Relaxed point defects in Sc6Ti21C26 (Fm-3m)

Each is one defect in a periodic cell, named by the atoms that it adds and removes. Nearby atoms may have rearranged, and its site needn't be the most stable one. Unless it was free, the lattice is the bulk crystal's, which may come from another functional.

One interstitial H atom (C26HSc6Ti21), relaxed in PBEsol with the lattice free:
54
Lattice="6.5332 0 -6.5332 -6.5332 -6.5332 0 0 6.5332 -6.5332" pbc="T T T"
Ti 2.189 2.182 -10.891
Ti 4.35 4.343 -10.891
Sc 0.002 -0.004 -10.824
Ti 0.002 -2.17 -8.71
Ti -2.164 -0.004 -8.71
C 0.002 -0.004 -8.664
Ti 2.168 -0.004 -8.71
C -2.172 2.171 -8.719
Ti 0.002 2.162 -8.71
C 2.177 2.171 -8.719
Ti 4.35 2.182 -8.73
Ti 2.189 4.343 -8.73
C 4.361 4.355 -8.719
Sc 0.002 -4.284 -6.544
Ti -2.164 -2.17 -6.544
Ti 2.168 -2.17 -6.544
C 0.002 -2.124 -6.544
Sc -4.278 -0.004 -6.544
C -2.118 -0.004 -6.544
Ti 0.002 -0.004 -6.544
C 2.123 -0.004 -6.544
Sc 4.282 -0.004 -6.544
C 0.002 2.117 -6.544
Ti -2.164 2.162 -6.544
Ti 2.168 2.162 -6.544
C 4.315 2.217 -6.544
Sc 0.002 4.276 -6.544
C 2.223 4.309 -6.544
Ti -2.184 -4.351 -4.358
Ti -4.345 -2.19 -4.358
C -2.172 -2.179 -4.369
Ti 0.002 -2.17 -4.378
C 2.177 -2.179 -4.369
Ti -2.164 -0.004 -4.378
C 0.002 -0.004 -4.424
Ti 2.168 -0.004 -4.378
C -2.172 2.171 -4.369
Ti 0.002 2.162 -4.378
C 2.177 2.171 -4.369
C 0.002 -4.316 -4.323
C -4.31 -0.004 -4.323
C 4.315 -0.004 -4.323
C 0.002 4.309 -4.323
Sc 0.002 -0.004 -2.264
Ti -4.345 -4.351 -2.197
C -4.356 -2.179 -2.186
Ti -2.184 -2.19 -2.197
C 0.002 -2.225 -2.232
C -2.218 -0.004 -2.232
C 2.223 -0.004 -2.232
C 0.002 2.217 -2.232
C -4.31 -4.316 -0.011
C -2.218 -2.225 -0.011
H 0.002 -0.004 -0.011
